Relaxed surfaces of SrSeO4 (Ia-3d)

Miller indices refer to the conventional cell with roughly a = 12.9 Å. A slab's termination, or an adsorbate's site, needn't be the most stable one. Unless it was free, the lattice is the bulk crystal's, which may come from another functional.

A (110) slab (96 O, 24 Se and 24 Sr atoms), relaxed in PBEsol with the first 76 atoms held:
144
Lattice="11.2987 0 0 -3.7662 10.6525 0 0 0 34.0997" pbc="T T F"
O 2.367 5.036 12.313
O -0.484 5.617 12.313
O 1.4 0.291 12.562
O 0.484 10.362 12.562
O 8.71 4.545 13.412
O 4.471 6.108 13.412
O 5.457 3.394 13.455
O 7.725 7.258 13.455
Sr 10.357 0.666 13.59
O -0.193 3.179 13.579
Se -0.942 4.66 13.59
Se 2.825 5.992 13.59
O 2.076 7.474 13.579
Sr 2.825 9.987 13.59
O 8.016 1.369 14.43
O 5.166 9.283 14.43
O 3.061 2.567 14.554
O -1.178 8.086 14.554
Sr 2.825 0 14.744
Se 4.708 2.663 14.744
Sr 6.591 5.326 14.744
Se -2.825 7.989 14.744
O 5.166 1.078 14.933
O -3.283 9.574 14.933
O -0.502 5.302 15.057
O 2.385 5.351 15.057
O 10.121 1.785 15.908
Se 8.474 1.997 15.897
Sr 0.942 3.329 15.897
Sr 0.942 7.324 15.897
Se 4.708 8.655 15.897
O 3.061 8.867 15.908
O 5.147 3.613 16.032
O 8.034 7.039 16.032
O 8.034 3.589 16.075
O 5.147 7.064 16.075
O 2.076 1.247 16.925
O -0.193 9.406 16.925
O 7.725 1.247 17.174
O 5.457 9.406 17.174
O 2.385 3.589 18.025
O -0.502 7.064 18.025
O -0.502 3.613 18.067
O 2.385 7.039 18.067
O 4.471 1.785 18.192
Se 2.825 1.997 18.203
Sr 6.591 3.329 18.203
Sr 6.591 7.324 18.203
Se -0.942 8.655 18.203
O -2.588 8.867 18.192
O 5.147 5.302 19.042
O 8.034 5.351 19.042
O 10.815 1.078 19.167
O 2.367 9.574 19.167
Sr 8.474 0 19.356
Se -0.942 2.663 19.356
Sr 0.942 5.326 19.356
Se 2.825 7.989 19.356
O 8.71 2.567 19.546
O 4.471 8.086 19.546
O 2.367 1.369 19.67
O -0.484 9.283 19.67
Sr 4.708 0.666 20.509
O 5.457 3.179 20.521
Se 4.708 4.66 20.509
Se 8.474 5.992 20.509
O 7.725 7.474 20.521
Sr -2.825 9.987 20.509
O -0.193 3.394 20.645
O 2.076 7.258 20.645
O 3.061 4.545 20.688
O -1.178 6.108 20.688
O 7.049 0.291 21.538
O 6.133 10.362 21.538
O 8.016 5.036 21.787
O 5.166 5.617 21.787
O 7.15 3.955 7.544
O 6.032 6.698 7.544
O 9.943 1.924 8.412
O 3.238 8.728 8.412
O 6.721 1.595 8.828
Se 6.469 3.229 8.801
Se 6.713 7.424 8.801
O 6.461 9.058 8.828
O 4.767 3.451 8.873
O 8.415 7.202 8.873
Sr 2.915 1.928 9.129
Sr -1.032 8.725 9.129
Sr 8.474 0 9.512
Se -0.85 2.757 9.719
O 0.842 2.981 9.67
O 1.041 7.672 9.67
Se 2.733 7.896 9.719
O -1.306 4.365 9.781
O 3.189 6.287 9.781
O 1.356 0.032 9.852
O 0.527 10.621 9.852
O 6.934 3.903 10.291
O 6.248 6.75 10.291
Sr 0.942 5.326 10.442
O 9.948 1.933 11.055
Sr 4.78 4.805 11.087
Sr 8.402 5.847 11.087
O 3.234 8.72 11.055
Se 4.773 0.658 11.308
O 3.986 2.122 11.296
O -2.102 8.53 11.296
Se -2.89 9.995 11.308
O 6.402 0.776 11.513
O 6.78 9.877 11.513
O 0.752 0.776 22.586
O 1.131 9.877 22.586
Se 10.422 0.658 22.791
O 9.635 2.122 22.803
O 3.547 8.53 22.803
Se 2.76 9.995 22.791
O 4.299 1.933 23.045
Sr -0.87 4.805 23.013
Sr 2.753 5.847 23.013
O -2.416 8.72 23.045
Sr 6.591 5.326 23.658
O 1.285 3.903 23.809
O 0.599 6.75 23.809
O 7.006 0.032 24.247
O 6.176 10.621 24.247
O 4.344 4.365 24.319
O 8.838 6.287 24.319
Se 4.8 2.757 24.381
O 6.491 2.981 24.429
O 6.69 7.672 24.429
Se 8.382 7.896 24.381
Sr 2.825 0 24.588
Sr 8.564 1.928 24.971
Sr 4.618 8.725 24.971
O -0.883 3.451 25.227
O 2.766 7.202 25.227
O 1.071 1.595 25.272
Se 0.819 3.229 25.299
Se 1.064 7.424 25.299
O 0.812 9.058 25.272
O 4.294 1.924 25.687
O -2.411 8.728 25.687
O 1.501 3.955 26.556
O 0.383 6.698 26.556

A (110) slab (144 O, 36 Se and 36 Sr atoms), relaxed in PBEsol with the first 76 atoms held:
216
Lattice="11.2987 0 0 -3.7662 10.6525 0 0 0 43.3251" pbc="T T F"
O 2.076 1.247 16.925
O -0.193 9.406 16.925
O 7.725 1.247 17.174
O 5.457 9.406 17.174
O 2.385 3.589 18.025
O -0.502 7.064 18.025
O -0.502 3.613 18.067
O 2.385 7.039 18.067
O 4.471 1.785 18.192
Se 2.825 1.997 18.203
Sr 6.591 3.329 18.203
Sr 6.591 7.324 18.203
Se -0.942 8.655 18.203
O -2.588 8.867 18.192
O 5.147 5.302 19.042
O 8.034 5.351 19.042
O 10.815 1.078 19.167
O 2.367 9.574 19.167
Sr 8.474 0 19.356
Se -0.942 2.663 19.356
Sr 0.942 5.326 19.356
Se 2.825 7.989 19.356
O 8.71 2.567 19.546
O 4.471 8.086 19.546
O 2.367 1.369 19.67
O -0.484 9.283 19.67
Sr 4.708 0.666 20.509
O 5.457 3.179 20.521
Se 4.708 4.66 20.509
Se 8.474 5.992 20.509
O 7.725 7.474 20.521
Sr -2.825 9.987 20.509
O -0.193 3.394 20.645
O 2.076 7.258 20.645
O 3.061 4.545 20.688
O -1.178 6.108 20.688
O 7.049 0.291 21.538
O 6.133 10.362 21.538
O 8.016 5.036 21.787
O 5.166 5.617 21.787
O 0.705 0.782 22.637
O 1.178 9.871 22.637
O 3.959 1.932 22.68
O -2.076 8.721 22.68
Se 10.357 0.666 22.816
O 9.608 2.148 22.805
Sr -0.942 4.66 22.816
Sr 2.825 5.992 22.816
O 3.574 8.505 22.805
Se 2.825 9.987 22.816
O 1.4 3.957 23.655
O 0.484 6.695 23.655
O 6.355 2.76 23.779
O 6.827 7.893 23.779
Sr 2.825 0 23.969
Se 4.708 2.663 23.969
Sr 6.591 5.326 23.969
Se -2.825 7.989 23.969
O 4.25 4.248 24.158
O 8.932 6.405 24.158
O 9.917 0.025 24.283
O 3.264 10.628 24.283
Sr 8.474 1.997 25.122
Se 0.942 3.329 25.122
O -0.705 3.541 25.133
O 2.588 7.111 25.133
Se 0.942 7.324 25.122
Sr 4.708 8.655 25.122
O 1.381 1.738 25.3
O 4.268 1.713 25.258
O -2.385 8.939 25.258
O 0.502 8.915 25.3
O 7.34 4.08 26.151
O 5.842 6.573 26.151
O 1.691 4.08 26.4
O 0.193 6.573 26.4
O 7.091 3.95 7.541
O 6.09 6.703 7.541
O 9.967 2.013 8.509
O 3.215 8.64 8.509
O 6.758 1.586 8.838
Se 6.473 3.215 8.824
Se 6.709 7.438 8.824
O 6.424 9.066 8.838
O 4.768 3.402 8.956
O 8.414 7.251 8.956
Sr 2.871 1.94 9.204
Sr -0.988 8.713 9.204
Sr 8.474 0 9.535
O 1.357 0.028 9.856
Se -0.856 2.785 9.862
O 0.833 2.994 9.885
O 1.05 7.659 9.885
Se 2.74 7.868 9.862
O 0.526 10.624 9.856
O -1.293 4.393 9.992
O 3.176 6.259 9.992
O 6.967 3.899 10.299
O 6.215 6.753 10.299
Sr 0.942 5.326 10.76
O 9.885 1.896 11.138
O 3.297 8.756 11.138
Sr 4.809 4.738 11.151
Sr 8.373 5.915 11.151
Se 4.75 0.607 11.344
Se -2.867 10.046 11.344
O 3.924 2.047 11.396
O -2.041 8.605 11.396
O 6.374 0.789 11.535
O 6.808 9.864 11.535
O 2.492 4.867 12.509
O -0.609 5.786 12.509
O 1.375 0.431 12.552
O 0.508 10.221 12.552
O 5.427 3.442 13.431
O 8.641 4.483 13.444
O 4.541 6.17 13.444
O 7.755 7.211 13.431
Sr 10.299 0.746 13.515
O -0.203 3.265 13.525
O 2.086 7.387 13.525
Sr 2.883 9.906 13.515
Se -1.037 4.695 13.688
Se 2.92 5.958 13.688
O 7.995 1.379 14.43
O 5.187 9.274 14.43
O 3.057 2.569 14.574
O -1.174 8.083 14.574
Sr 2.825 0 14.726
Se 4.713 2.659 14.706
Se 8.469 7.993 14.706
O 5.165 1.066 14.83
Sr 6.591 5.326 14.761
O -3.282 9.586 14.83
O -0.584 5.259 15.181
O 2.467 5.393 15.181
O 10.12 1.798 15.874
Se 8.469 2.001 15.895
Sr 0.951 3.314 15.902
Sr 0.932 7.338 15.902
Se 4.713 8.652 15.895
O 3.062 8.855 15.874
O 5.177 3.568 16.018
O 8.005 7.084 16.018
O 8.045 3.593 16.094
O 5.137 7.059 16.094
O 7.02 1.733 27.231
O 6.162 8.919 27.231
O 9.888 1.758 27.307
O 3.294 8.895 27.307
Sr 2.815 2.012 27.423
Se 6.596 3.326 27.43
Se 6.586 7.327 27.43
Sr -0.932 8.641 27.423
O 4.945 3.528 27.451
O 8.237 7.124 27.451
O 4.35 0.067 28.144
O -2.467 10.586 28.144
O -1.399 4.26 28.495
O 3.282 6.393 28.495
Sr 8.474 0 28.564
Se 10.352 2.667 28.619
Sr 0.942 5.326 28.599
Se 2.83 7.985 28.619
O 0.709 2.757 28.751
O 1.174 7.896 28.751
O 7.07 3.947 28.895
O 6.112 6.705 28.895
Se 4.804 0.631 29.637
Se -2.92 10.021 29.637
O 3.969 2.061 29.8
Sr 4.766 4.58 29.811
Sr 8.416 6.073 29.811
O -2.086 8.592 29.8
O 6.424 0.844 29.881
O 9.638 1.885 29.894
O 3.544 8.768 29.894
O 6.758 9.809 29.881
O 1.274 0.46 30.816
O 2.391 4.895 30.773
O -0.508 5.758 30.773
O 0.609 10.193 30.816
O 8.691 4.538 31.79
O 4.491 6.115 31.79
O -0.158 3.279 31.929
O 2.041 7.374 31.929
Se -0.984 4.72 31.981
Se 2.867 5.933 31.981
Sr 10.256 0.589 32.174
O 5.18 3.43 32.187
O 8.002 7.223 32.187
Sr 2.926 10.064 32.174
Sr 2.825 0 32.565
O 8.098 1.427 33.026
O 5.084 9.225 33.026
O 5.06 0.933 33.333
O -3.176 9.72 33.333
O 2.933 2.333 33.44
O -1.05 8.32 33.44
Se 4.623 2.541 33.464
O 2.41 5.298 33.469
O -0.526 5.355 33.469
Se -2.74 8.111 33.464
Sr 6.591 5.326 33.79
Sr 0.895 3.386 34.121
Sr 0.988 7.266 34.121
O 10.297 1.925 34.369
O 2.885 8.728 34.369
Se 8.592 2.111 34.501
O 8.307 3.74 34.488
O 4.874 6.913 34.488
Se 4.589 8.541 34.501
O 5.098 3.314 34.816
O 8.084 7.339 34.816
O 7.974 1.377 35.784
O 5.208 9.276 35.784

A (210) slab (192 O, 48 Se and 48 Sr atoms), relaxed in PBEsol with the first 114 atoms held:
288
Lattice="13.0466 0 0 0 29.1732 0 0 0 26.9636" pbc="T T F"
O 0.777 9.205 11.354
Sr 0 11.669 11.417
Se 6.523 11.669 11.417
O 5.746 23.792 11.354
Se 0 26.256 11.417
Sr 6.523 26.256 11.417
O 10.83 3.344 11.573
O 2.66 6.997 11.559
O 8.74 17.93 11.573
O 3.863 21.584 11.559
O 10.562 10.877 11.693
O 12.001 14.013 11.72
O 9.008 25.463 11.693
O 7.569 28.6 11.72
O 7.125 7.117 11.918
O 5.746 10.281 11.892
O 12.445 21.704 11.918
O 0.777 24.868 11.892
Sr 3.262 2.188 12.146
Se 9.785 2.188 12.146
Se 1.631 5.835 12.146
Sr 4.892 5.835 12.146
Se 8.154 5.835 12.146
Sr 11.416 5.835 12.146
Sr 3.262 9.481 12.146
Se 9.785 9.481 12.146
Sr 3.262 16.775 12.146
Se 9.785 16.775 12.146
Sr 1.631 20.421 12.146
Se 4.892 20.421 12.146
Sr 8.154 20.421 12.146
Se 11.416 20.421 12.146
Sr 3.262 24.068 12.146
Se 9.785 24.068 12.146
O 5.746 1.388 12.401
O 7.125 4.552 12.374
O 0.777 15.975 12.401
O 12.445 19.139 12.374
O 10.562 0.793 12.6
O 7.569 12.242 12.573
O 9.008 15.379 12.6
O 12.001 26.829 12.573
O 2.66 4.672 12.734
O 10.83 8.326 12.719
O 3.863 19.258 12.734
O 8.74 22.912 12.719
Sr 0 0 12.876
Se 6.523 0 12.876
O 0.777 2.464 12.939
Se 0 14.587 12.876
Sr 6.523 14.587 12.876
O 5.746 17.051 12.939
O 1.045 13.318 13.111
O 5.478 27.905 13.111
O 0.601 6.422 13.309
O 5.922 21.009 13.309
O 9.184 6.062 13.429
O 8.74 9.716 13.415
O 10.386 20.649 13.429
O 10.83 24.303 13.415
O 9.008 2.663 13.535
O 10.562 17.249 13.535
O 2.484 0.255 13.675
O 4.039 14.841 13.675
O 4.307 7.788 13.795
O 3.863 11.441 13.781
O 2.216 22.374 13.795
O 2.66 26.028 13.781
O 12.445 11.082 13.901
O 7.125 25.669 13.901
O 12.001 4.186 14.099
O 7.569 18.772 14.099
O 7.301 0.453 14.271
Se 0 2.917 14.334
Sr 6.523 2.917 14.334
O 12.269 15.04 14.271
Sr 0 17.504 14.334
Se 6.523 17.504 14.334
O 2.216 9.178 14.491
O 10.386 12.832 14.476
O 4.307 23.765 14.491
O 9.184 27.419 14.476
O 4.039 2.125 14.61
O 5.478 5.262 14.637
O 2.484 16.711 14.61
O 1.045 19.848 14.637
O 12.269 1.529 14.809
O 5.922 12.952 14.836
O 7.301 16.116 14.809
O 0.601 27.539 14.836
Se 3.262 0.729 15.064
Sr 9.785 0.729 15.064
Se 3.262 8.023 15.064
Sr 9.785 8.023 15.064
Sr 1.631 11.669 15.064
Se 4.892 11.669 15.064
Sr 8.154 11.669 15.064
Se 11.416 11.669 15.064
Se 3.262 15.316 15.064
Sr 9.785 15.316 15.064
Se 3.262 22.609 15.064
Sr 9.785 22.609 15.064
Se 1.631 26.256 15.064
Sr 4.892 26.256 15.064
Se 8.154 26.256 15.064
Sr 11.416 26.256 15.064
O 7.301 7.223 15.318
O 5.922 10.387 15.292
O 12.269 21.81 15.318
O 0.601 24.973 15.292
O 1.045 3.49 15.49
O 2.484 6.627 15.517
O 5.478 18.077 15.49
O 4.039 21.214 15.517
O 2.697 10.229 7.715
O 7.341 14.187 7.677
O 3.826 24.816 7.715
O 12.229 28.774 7.677
O 2.812 1.493 7.934
O 11.329 5.062 7.946
O 2.583 13.398 7.893
O 3.712 16.08 7.934
O 8.241 19.649 7.946
O 3.941 27.985 7.893
O 7.202 7.245 8.069
O 12.368 21.831 8.069
Se 6.312 5.831 8.327
Se 0.212 20.417 8.327
O 1.568 3.805 8.375
O 4.955 18.392 8.375
O 5.797 0.828 8.452
O 10.208 1.315 8.548
O 7.396 4.564 8.539
O 0.726 15.415 8.452
O 9.362 15.901 8.548
O 12.174 19.151 8.539
Sr 0.632 5.911 8.615
Sr 5.891 20.497 8.615
O 1.022 8.32 8.768
O 4.828 11.491 8.762
O 5.501 22.907 8.768
O 1.695 26.077 8.762
Sr 4.867 13.997 8.915
Se 8.403 14.557 8.863
Sr 1.656 28.583 8.915
Se 11.167 29.144 8.863
O 9.629 13.362 8.981
Se 1.615 14.123 8.997
O 9.941 27.949 8.981
Se 4.908 28.71 8.997
Se 2.443 2.597 9.091
Se 3.521 10.521 9.083
Se 4.08 17.183 9.091
Se 3.003 25.108 9.083
Sr 9.502 3.717 9.234
O 11.626 4.823 9.207
Sr 10.068 18.303 9.234
O 7.944 19.41 9.207
Sr 7.934 0.269 9.411
Sr 9.749 11.008 9.373
Sr 11.636 14.855 9.411
Sr 9.821 25.595 9.373
O 12.104 10.086 9.506
O 0.358 13.079 9.473
O 7.466 24.673 9.506
O 6.166 27.666 9.473
O 5.585 6.181 9.841
O 4.162 9.103 9.76
O 0.938 20.768 9.841
O 2.361 23.69 9.76
O 3.7 3.278 9.942
O 2.823 17.865 9.942
Sr 6.574 8.631 9.998
Se 13.027 8.764 9.958
Sr 12.996 23.218 9.998
Se 6.543 23.351 9.958
O 7.4 11.234 10.062
O 12.17 25.821 10.062
O 12.063 7.431 10.188
O 7.507 22.017 10.188
O 11.987 0.09 10.271
O 1.572 1.738 10.252
O 2.57 14.511 10.299
O 7.583 14.677 10.271
O 4.951 16.325 10.252
O 3.953 29.097 10.299
O 2.618 11.143 10.354
O 3.906 25.729 10.354
O 9.038 9.004 10.741
O 10.532 23.59 10.741
O 9.153 5.621 10.845
O 10.417 20.208 10.845
O 8.67 2.014 10.925
O 10.9 16.6 10.925
O 0.661 5.217 10.963
O 5.862 19.804 10.963
O 5.48 12.93 11.181
O 1.044 27.517 11.181
O 10.416 10.498 15.682
O 2.222 14.178 15.663
O 9.154 25.085 15.682
O 4.301 28.765 15.663
Se 6.545 5.825 15.776
Se 13.025 20.412 15.776
O 7.587 4.55 15.976
Sr 12.879 5.794 15.97
O 11.983 19.137 15.976
Sr 6.691 20.381 15.97
O 12.379 8.22 16.054
O 7.191 22.807 16.054
O 12.418 12.301 16.219
O 7.152 26.888 16.219
O 2.151 0.885 16.284
O 4.373 15.471 16.284
O 3.885 11.86 16.361
O 2.639 26.446 16.361
O 4.045 8.469 16.464
O 2.478 23.056 16.464
O 10.352 2.999 16.678
O 10.43 6.216 16.657
O 8.909 13.67 16.663
O 9.218 17.585 16.678
O 9.14 20.803 16.657
O 10.661 28.256 16.663
O 5.66 2.649 16.989
O 1.136 10.049 17.022
O 0.864 17.235 16.989
O 5.388 24.636 17.022
O 5.722 6.217 17.174
Sr 6.478 8.837 17.201
O 0.801 20.804 17.174
Sr 0.046 23.423 17.201
Se 0.174 8.753 17.391
O 7.378 11.187 17.431
Se 6.349 23.339 17.391
O 12.192 25.774 17.431
O 8.819 0.777 17.548
O 8.908 8.203 17.475
O 10.751 15.363 17.548
O 10.662 22.789 17.475
Sr 1.41 2.561 17.75
Sr 5.114 17.147 17.75
Sr 3.35 6.465 17.801
Sr 3.174 21.052 17.801
O 12.531 4.206 17.868
O 1.064 7.406 17.867
O 7.039 18.792 17.868
O 5.459 21.993 17.867
Se 11.31 3.048 18.03
Se 9.639 6.786 18.044
Sr 3.401 13.655 18.015
Se 8.26 17.634 18.03
Se 9.931 21.372 18.044
Sr 3.122 28.242 18.015
O 3.501 4.058 18.05
Se 9.594 14.237 18.116
O 3.022 18.645 18.05
Se 9.976 28.823 18.116
O 12.201 1.655 18.233
Sr 8.08 3.367 18.169
O 7.369 16.241 18.233
Sr 11.49 17.953 18.169
Se 4.695 2.869 18.313
Se 1.828 17.456 18.313
O 8.41 5.754 18.45
O 11.16 20.341 18.45
O 3.717 1.558 18.647
O 12.242 9.286 18.595
Sr 12.476 11.741 18.593
O 2.807 16.145 18.647
O 7.328 23.872 18.595
Sr 7.094 26.328 18.593
O 1.474 12.695 18.709
O 5.58 12.833 18.743
O 5.049 27.281 18.709
O 0.944 27.419 18.743
O 10.427 12.955 18.81
O 9.143 27.542 18.81
Se 6.634 11.538 18.931
Se 12.936 26.125 18.931
O 5.751 10.12 19.187
O 0.772 24.707 19.187
O 10.317 3.332 19.305
O 10.657 7.024 19.274
O 9.253 17.919 19.305
O 8.913 21.611 19.274
O 5.711 3.299 19.524
O 0.812 17.885 19.524

A (100) slab (96 O, 24 Se and 24 Sr atoms), relaxed in PBEsol with the first 76 atoms held:
144
Lattice="13.0466 0 0 0 13.0466 0 0 0 30.5056" pbc="T T F"
Se 0 3.262 11.991
Sr 6.523 3.262 11.991
Sr 0 9.785 11.991
Se 6.523 9.785 11.991
O 9.008 2.66 12.577
O 4.039 3.863 12.577
O 10.562 9.184 12.577
O 2.484 10.386 12.577
O 10.83 0.601 12.845
O 2.216 5.922 12.845
O 8.74 7.125 12.845
O 4.307 12.445 12.845
O 0.777 2.216 13.021
O 12.269 4.307 13.021
O 5.746 8.74 13.021
O 7.301 10.83 13.021
Sr 3.262 1.631 13.622
Se 9.785 1.631 13.622
Se 3.262 4.892 13.622
Sr 9.785 4.892 13.622
Sr 3.262 8.154 13.622
Se 9.785 8.154 13.622
Se 3.262 11.416 13.622
Sr 9.785 11.416 13.622
O 5.746 2.216 14.223
O 7.301 4.307 14.223
O 0.777 8.74 14.223
O 12.269 10.83 14.223
O 8.74 0.601 14.399
O 4.307 5.922 14.399
O 10.83 7.125 14.399
O 2.216 12.445 14.399
O 10.562 2.66 14.667
O 2.484 3.863 14.667
O 9.008 9.184 14.667
O 4.039 10.386 14.667
Sr 0 3.262 15.253
Se 6.523 3.262 15.253
Se 0 9.785 15.253
Sr 6.523 9.785 15.253
O 12.445 0.777 15.838
O 0.601 5.746 15.838
O 7.125 7.301 15.838
O 5.922 12.269 15.838
O 3.863 1.045 16.106
O 9.184 5.478 16.106
O 2.66 7.569 16.106
O 10.386 12.001 16.106
O 7.569 2.484 16.282
O 5.478 4.039 16.282
O 12.001 9.008 16.282
O 1.045 10.562 16.282
Sr 1.631 0 16.884
Se 4.892 0 16.884
Sr 8.154 0 16.884
Se 11.416 0 16.884
Se 1.631 6.523 16.884
Sr 4.892 6.523 16.884
Se 8.154 6.523 16.884
Sr 11.416 6.523 16.884
O 1.045 2.484 17.485
O 12.001 4.039 17.485
O 5.478 9.008 17.485
O 7.569 10.562 17.485
O 10.386 1.045 17.661
O 2.66 5.478 17.661
O 9.184 7.569 17.661
O 3.863 12.001 17.661
O 5.922 0.777 17.929
O 7.125 5.746 17.929
O 0.601 7.301 17.929
O 12.445 12.269 17.929
Se 0 3.262 18.514
Sr 6.523 3.262 18.514
Sr 0 9.785 18.514
Se 6.523 9.785 18.514
O 12.157 8.732 7.998
O 0.89 10.838 7.998
Se 0 9.785 8.847
Sr 6.523 9.785 8.836
O 9.273 0.815 9.073
O 3.774 5.708 9.073
O 0.903 1.026 9.245
O 12.144 5.497 9.245
O 5.912 7.476 9.184
O 7.135 12.094 9.184
O 10.093 7.338 9.464
O 2.954 12.232 9.464
O 0.982 8.87 9.946
O 12.065 10.699 9.946
Se 8.177 0.09 10.033
Se 4.87 6.433 10.033
Se 1.895 0.197 10.249
Sr 11.743 0.233 10.217
Sr 1.304 6.29 10.217
Se 11.152 6.327 10.249
Sr 8.105 6.747 10.547
Sr 4.942 12.823 10.547
O 7.04 1.173 10.682
O 6.007 5.35 10.682
O 7.614 9.115 10.926
O 5.432 10.455 10.926
O 2.984 1.197 11.093
O 11.946 2.482 11.063
O 1.101 4.042 11.063
O 10.062 5.326 11.093
O 4.082 7.289 11.187
O 8.965 12.281 11.187
O 12.153 7.099 11.327
O 0.894 12.471 11.327
O 3.837 2.507 19.321
O 9.209 4.016 19.321
O 3.963 7.239 19.344
O 9.083 12.331 19.344
O 2.072 0.396 19.458
O 10.975 6.127 19.458
O 7.19 8.638 19.466
O 5.857 10.932 19.466
O 12.271 2.223 19.566
O 0.776 4.3 19.566
O 2.079 9.28 19.652
O 10.967 10.29 19.652
Sr 9.731 1.669 20.134
Sr 3.315 4.855 20.134
Sr 9.345 8.275 20.167
Sr 3.702 11.295 20.167
Se 3.066 1.433 20.32
Se 9.98 5.091 20.32
Se 3.052 8.114 20.429
Se 9.994 11.456 20.429
O 7.266 2.148 20.529
O 5.781 4.376 20.529
O 4.03 0.426 21.178
O 9.017 6.098 21.178
O 2.176 6.952 21.213
O 10.871 12.618 21.213
O 2.16 2.421 21.336
O 10.887 4.102 21.336
O 3.971 9.077 21.39
O 9.076 10.493 21.39
Sr 0 3.262 21.642
Se 6.523 3.262 21.631
O 5.299 2.618 22.474
O 7.748 3.905 22.474
